Relaxed structures from a DFT study of Al on C's site at the extrinsic stacking fault on (111) in SiC (F-43m)

They can include metastable forms and reference structures, such as a clean host or a free molecule. Learned potentials proposed many of the starting structures, and made any amorphous part.

A guest at one site (AlC119Si120, charge -1), relaxed in r2SCAN:
240
Lattice="9.2414 -5.3355 0 0 10.671 0 0 0 25.1666" pbc="T T T"
Si 3.318 -0.136 0.098
Si 1.54 2.942 0.098
Si 9.004 5.199 0.097
C 4.633 -2.673 1.893
C 7.707 -2.671 1.886
C 6.172 -0.009 1.893
C 4.614 2.664 1.886
C 7.688 2.663 1.893
C 0.002 5.349 1.893
C 3.078 5.349 1.894
C 6.15 5.327 1.893
C 1.54 8.011 1.886
C 3.131 -0.029 1.981
C 1.54 2.726 1.98
C 9.191 5.306 1.98
Si 1.54 -0.888 2.521
Si 7.711 -0.89 2.513
Si 0.001 1.778 2.521
Si 3.079 1.778 2.521
Si 6.155 1.77 2.513
Si 9.237 1.788 2.513
Si 4.61 4.445 2.513
Si 3.084 7.124 2.513
Si 6.167 7.106 2.513
Si 4.65 -0.906 2.558
Si 7.672 4.429 2.557
Si 1.54 4.48 2.557
C 9.24 -3.556 4.417
C 4.643 -0.902 4.441
C 7.707 -0.892 4.409
C 3.082 1.779 4.417
C 6.156 1.775 4.409
C 9.24 1.785 4.409
C 4.614 4.444 4.409
C 7.679 4.434 4.441
C 1.54 4.472 4.441
C 3.081 7.121 4.409
C 6.166 7.11 4.409
C 1.54 9.78 4.417
Si 3.085 -1.776 5.037
Si 6.174 -1.786 5.044
Si 1.54 0.889 5.032
Si 4.621 0.885 5.037
Si 7.701 0.889 5.027
Si 6.147 3.549 5.044
Si 0.004 3.56 5.037
Si 3.076 3.56 5.037
Si 9.237 3.559 5.037
Si 1.54 6.24 5.044
Si 4.62 6.225 5.027
Si 7.7 6.22 5.037
C 3.081 -1.778 6.927
C 6.169 -1.783 6.931
C 1.54 0.889 6.924
C 4.621 0.888 6.927
C 7.701 0.889 6.919
C 0 3.558 6.927
C 3.08 3.558 6.927
C 6.153 3.552 6.931
C 9.24 3.557 6.927
C 1.54 6.234 6.931
C 4.62 6.225 6.919
C 7.701 6.224 6.927
Si 4.623 -2.668 7.544
Si 0 0 7.546
Si 3.08 0 7.546
Si 6.162 -0.001 7.544
Si 1.54 2.668 7.546
Si 7.699 2.667 7.544
Si 0 5.338 7.544
Si 3.08 5.338 7.544
Si 6.159 5.334 7.544
Si 7.705 -2.67 7.55
Si 4.617 2.666 7.55
Si 1.54 8.008 7.55
C 4.621 -2.668 9.431
C 7.703 -2.669 9.435
C 0 0 9.433
C 3.08 0 9.433
C 6.162 0 9.431
C 1.54 2.668 9.433
C 4.619 2.667 9.435
C 7.7 2.667 9.431
C 0 5.337 9.431
C 3.08 5.337 9.431
C 6.16 5.335 9.431
C 1.54 8.006 9.435
Si 6.161 -3.557 10.06
Si 1.54 -0.888 10.062
Si 4.621 -0.889 10.059
Si 7.702 -0.889 10.06
Si 0.001 1.778 10.062
Si 3.08 1.778 10.062
Si 6.16 1.778 10.06
Si 1.54 4.447 10.059
Si 4.62 4.446 10.06
Si 7.701 4.446 10.059
Si 0 7.115 10.06
Si 3.08 7.115 10.06
C 6.161 -3.557 11.949
C 4.621 -0.889 11.949
C 7.701 -0.889 11.949
C 6.161 1.779 11.949
C 1.54 4.447 11.949
C 4.621 4.446 11.949
C 7.701 4.446 11.949
C 0 7.114 11.949
C 3.08 7.114 11.949
C 1.54 -0.889 11.951
C 0 1.779 11.951
C 3.08 1.779 11.951
Si 4.62 -2.668 12.572
Si 7.701 -2.667 12.572
Si 0 0 12.573
Si 3.08 0 12.573
Si 6.161 0.001 12.572
Si 1.54 2.668 12.573
Si 4.621 2.668 12.572
Si 7.701 2.667 12.572
Si -0.001 5.336 12.572
Si 3.081 5.336 12.572
Si 6.16 5.336 12.572
Si 1.54 8.003 12.572
C 7.699 -2.667 14.454
C -0.001 0 14.454
C 3.081 0 14.454
C 6.161 0.001 14.452
C 9.24 0 14.452
C 1.54 2.668 14.454
C 4.622 2.669 14.454
C 7.702 2.667 14.452
C 3.082 5.335 14.452
C 6.16 5.337 14.452
C 1.54 8.001 14.454
C 4.62 8.002 14.452
Si 7.7 -4.446 15.086
Si 6.157 -1.776 15.085
Si 9.24 -1.778 15.086
Si 1.54 0.889 15.087
Si 4.622 0.89 15.086
Si 7.701 0.889 15.089
Si 3.081 3.558 15.086
Si 6.164 3.559 15.085
Si 1.54 6.221 15.085
Si 4.621 6.225 15.089
Si 0 8.891 15.086
Si 3.08 8.891 15.086
C 7.699 -4.444 16.97
C 6.152 -1.773 16.967
C 9.238 -1.778 16.97
C 1.54 0.889 16.972
C 4.622 0.892 16.97
C 7.701 0.889 16.978
C 3.083 3.557 16.97
C 6.169 3.562 16.967
C 1.54 6.215 16.967
C 4.621 6.225 16.978
C 0.001 8.89 16.97
C 3.079 8.89 16.97
Si 4.618 -2.666 17.606
Si 7.69 -2.661 17.589
Si 3.082 -0.001 17.597
Si 6.158 0.002 17.606
Si 1.54 2.67 17.597
Si 4.632 2.674 17.589
Si 7.704 2.669 17.606
Si 0 5.333 17.606
Si 3.081 5.333 17.606
Si 6.163 5.338 17.606
Si 9.239 5.335 17.597
Si 1.54 7.991 17.589
C 7.679 -2.655 19.456
C 3.083 -0.001 19.473
C 6.157 0.004 19.488
C 9.24 -0.005 19.488
C 1.54 2.671 19.473
C 4.642 2.68 19.456
C 7.706 2.669 19.488
C 3.082 5.331 19.488
C 6.164 5.339 19.488
C 9.239 5.334 19.473
C 1.54 7.978 19.456
C 4.615 8.005 19.488
Si 6.157 -3.552 20.119
Si 9.214 -3.541 20.076
Si 4.617 -0.887 20.123
Si 7.695 -0.888 20.119
Si 3.107 1.794 20.076
Si 6.164 1.784 20.119
Si 1.54 4.442 20.123
Si 4.627 4.447 20.119
Si 7.705 4.449 20.122
Si 0.002 7.109 20.119
Si 3.078 7.109 20.119
Si 1.54 9.751 20.076
C 9.186 -3.525 21.922
C 3.136 1.811 21.923
C 1.54 9.718 21.922
C 6.155 -3.553 22.003
C 4.617 -0.887 22.01
C 7.694 -0.886 22.003
C 6.167 1.783 22.003
C 1.54 4.443 22.01
C 4.627 4.45 22.003
C 7.704 4.448 22.01
C 0.001 7.107 22.003
C 3.08 7.107 22.003
Si 1.54 0.889 22.343
Si 7.696 -4.443 22.638
Si 6.16 -1.778 22.643
Si 9.237 -1.776 22.638
Si 4.625 0.892 22.638
Si 7.701 0.889 22.642
Si 3.085 3.56 22.638
Si 6.162 3.558 22.643
Si 1.54 6.224 22.643
Si 4.621 6.225 22.642
Si 0 8.887 22.638
Si 3.08 8.887 22.638
C 6.167 -1.782 24.532
C 9.192 -1.695 24.529
Al 1.54 0.89 24.529
C 4.718 0.891 24.529
C 7.701 0.889 24.53
C 9.194 3.473 24.528
C 3.13 3.641 24.529
C 6.154 3.553 24.532
C 1.54 6.232 24.532
C 4.62 6.225 24.53
C 7.604 6.226 24.528
C 3.128 8.808 24.529
Si 7.705 -2.67 25.157
Si 6.203 -0.009 25.158
Si 9.228 0.04 25.158
Si 7.672 2.637 25.158
Si 4.617 2.666 25.157
Si 6.119 5.326 25.158
Si 3.093 5.376 25.158
Si 1.54 8.008 25.157
Si 4.649 7.972 25.158

A guest at one site (AlC119Si120, charge -1), relaxed in r2SCAN:
240
Lattice="9.2414 -5.3355 0 0 10.671 0 0 0 25.1666" pbc="T T T"
C 4.628 -2.671 1.88
C 7.652 -2.584 1.877
Al 0.001 0.001 1.874
C 3.178 0.002 1.878
C 6.162 0 1.879
C 7.654 2.583 1.877
C 4.615 2.665 1.88
C 1.591 2.752 1.878
C 0.001 5.343 1.88
C 3.081 5.336 1.879
C 6.064 5.337 1.877
C 1.588 7.919 1.877
Si 6.165 -3.559 2.506
Si 4.663 -0.898 2.507
Si 7.689 -0.849 2.506
Si 6.133 1.748 2.506
Si 3.078 1.777 2.506
Si 4.58 4.438 2.506
Si 1.554 4.487 2.507
Si 0.001 7.118 2.506
Si 3.109 7.083 2.506
Si 1.777 -1.025 2.612
Si 0.001 2.052 2.612
Si 7.465 4.31 2.612
C 6.167 -3.56 4.401
C 4.632 -0.897 4.409
C 7.704 -0.875 4.409
C 3.075 1.775 4.401
C 6.149 1.774 4.409
C 4.61 4.438 4.409
C 1.539 4.46 4.409
C 0 7.122 4.401
C 3.094 7.109 4.409
C 1.591 -0.918 4.495
C 0 1.837 4.495
C 7.651 4.418 4.495
Si 7.703 -4.447 5.036
Si 6.172 -1.779 5.029
Si 1.54 0.889 5.036
Si 4.615 0.881 5.029
Si 7.698 0.899 5.029
Si 3.071 3.556 5.029
Si 1.545 6.235 5.029
Si 4.627 6.217 5.029
Si 0 8.894 5.036
Si 3.11 -1.795 5.072
Si 6.132 3.541 5.072
Si 0 3.591 5.073
C 7.7 -4.445 6.933
C 6.167 -1.78 6.924
C 1.542 0.89 6.933
C 4.616 0.886 6.924
C 7.701 0.896 6.924
C 3.075 3.555 6.924
C 1.542 6.232 6.924
C 4.626 6.221 6.924
C 0 8.891 6.933
C 3.103 -1.791 6.956
C 6.14 3.545 6.956
C 0 3.583 6.956
Si 0 0 7.547
Si 6.161 0 7.542
Si 3.081 5.336 7.542
Si 4.634 -2.675 7.559
Si 7.705 -2.664 7.552
Si 3.081 -0.004 7.552
Si 1.537 2.671 7.552
Si 4.608 2.661 7.559
Si 7.697 2.67 7.552
Si 6.161 5.331 7.552
Si 0 5.351 7.559
Si 1.545 8.006 7.552
C 4.629 -2.672 9.445
C 7.702 -2.666 9.441
C 0 0 9.439
C 3.081 0 9.441
C 6.161 0 9.434
C 1.54 2.669 9.441
C 4.613 2.664 9.445
C 7.701 2.668 9.441
C 0 5.345 9.445
C 3.081 5.336 9.434
C 6.161 5.335 9.441
C 1.542 8.004 9.441
Si 6.165 -3.559 10.07
Si 1.541 -0.889 10.065
Si 4.623 -0.89 10.064
Si 7.702 -0.887 10.064
Si 0 1.779 10.065
Si 3.077 1.777 10.07
Si 6.159 1.778 10.064
Si 1.54 4.449 10.064
Si 4.62 4.445 10.064
Si 7.701 4.447 10.065
Si 0 7.119 10.07
Si 3.083 7.114 10.064
C 6.163 -3.557 11.96
C 1.541 -0.889 11.957
C 4.622 -0.889 11.957
C 7.701 -0.888 11.957
C 0 1.779 11.957
C 3.079 1.778 11.96
C 6.161 1.778 11.957
C 1.541 4.447 11.957
C 4.62 4.446 11.957
C 7.701 4.447 11.957
C 0 7.116 11.96
C 3.081 7.114 11.957
Si 4.622 -2.668 12.578
Si 7.702 -2.667 12.578
Si 0 0 12.578
Si 3.081 0 12.578
Si 6.161 0 12.578
Si 1.54 2.668 12.578
Si 4.62 2.668 12.578
Si 7.701 2.668 12.578
Si 0 5.337 12.578
Si 3.081 5.336 12.578
Si 6.161 5.336 12.578
Si 1.541 8.004 12.578
C 4.621 -2.667 14.461
C 7.701 -2.667 14.461
C 0 0 14.461
C 3.081 0.001 14.461
C 6.161 0 14.461
C 1.541 2.669 14.461
C 4.621 2.668 14.461
C 7.701 2.668 14.461
C 0 5.336 14.461
C 3.081 5.336 14.461
C 6.161 5.336 14.461
C 1.541 8.003 14.461
Si 7.701 -4.446 15.092
Si 3.08 -1.778 15.091
Si 6.161 -1.778 15.092
Si 1.541 0.89 15.092
Si 4.622 0.89 15.092
Si 7.701 0.889 15.092
Si 0 3.557 15.091
Si 3.081 3.558 15.092
Si 6.162 3.558 15.091
Si 1.541 6.225 15.092
Si 4.621 6.225 15.092
Si 0 8.893 15.092
C 7.701 -4.446 16.979
C 3.079 -1.777 16.976
C 6.16 -1.777 16.98
C 1.541 0.89 16.979
C 4.622 0.891 16.98
C 7.702 0.888 16.98
C 0 3.555 16.976
C 3.082 3.558 16.98
C 6.163 3.559 16.976
C 1.541 6.224 16.98
C 4.62 6.226 16.98
C 0 8.893 16.979
Si 4.617 -2.665 17.603
Si 7.701 -2.667 17.604
Si 0 0 17.605
Si 3.082 0.001 17.604
Si 6.161 0 17.609
Si 1.541 2.669 17.604
Si 4.625 2.671 17.603
Si 7.702 2.667 17.604
Si 0 5.331 17.603
Si 3.081 5.336 17.609
Si 6.161 5.336 17.604
Si 1.541 8.003 17.604
C 4.613 -2.662 19.48
C 7.699 -2.667 19.483
C 0 0 19.484
C 3.082 0.002 19.483
C 6.161 0 19.492
C 1.543 2.668 19.483
C 4.63 2.673 19.48
C 7.703 2.666 19.483
C 0 5.326 19.48
C 3.081 5.336 19.492
C 6.16 5.338 19.483
C 1.54 8.001 19.483
Si 6.151 -3.55 20.104
Si 1.543 -0.89 20.112
Si 4.618 -0.887 20.121
Si 7.701 -0.892 20.121
Si 0.001 1.781 20.112
Si 3.092 1.785 20.104
Si 6.164 1.78 20.121
Si 1.541 4.444 20.121
Si 4.624 4.449 20.121
Si 7.7 4.446 20.112
Si 0 7.102 20.104
Si 3.078 7.116 20.121
C 6.14 -3.544 21.971
C 1.543 -0.89 21.988
C 4.617 -0.885 22.004
C 7.7 -0.894 22.004
C 0.001 1.781 21.988
C 3.103 1.792 21.971
C 6.167 1.78 22.004
C 1.542 4.442 22.004
C 7.7 4.446 21.988
C 4.625 4.451 22.004
C 0 7.09 21.971
C 3.076 7.116 22.004
Si 7.675 -4.43 22.591
Si 3.077 -1.776 22.638
Si 6.155 -1.777 22.634
Si 1.568 0.905 22.591
Si 4.625 0.895 22.634
Si 7.704 0.884 22.634
Si 0.001 3.553 22.638
Si 3.087 3.558 22.634
Si 6.165 3.56 22.638
Si 1.538 6.22 22.634
Si 4.618 6.23 22.634
Si 0.001 8.862 22.591
C 7.645 -4.413 24.437
C 1.597 0.922 24.437
C 0.001 8.828 24.437
C 3.078 -1.776 24.525
C 6.155 -1.775 24.519
C 4.627 0.894 24.519
C 7.702 0.882 24.519
C 0 3.554 24.525
C 3.088 3.561 24.519
C 6.165 3.559 24.525
C 1.54 6.218 24.519
C 4.615 6.23 24.519
Si 0 0.001 24.855
Si 4.62 -2.667 25.158
Si 7.697 -2.665 25.154
Si 3.086 0.003 25.154
Si 6.162 0 25.157
Si 1.546 2.671 25.154
Si 4.622 2.669 25.158
Si 7.702 2.663 25.154
Si 0 5.335 25.158
Si 3.081 5.336 25.157
Si 6.157 5.339 25.154
Si 1.54 7.998 25.154
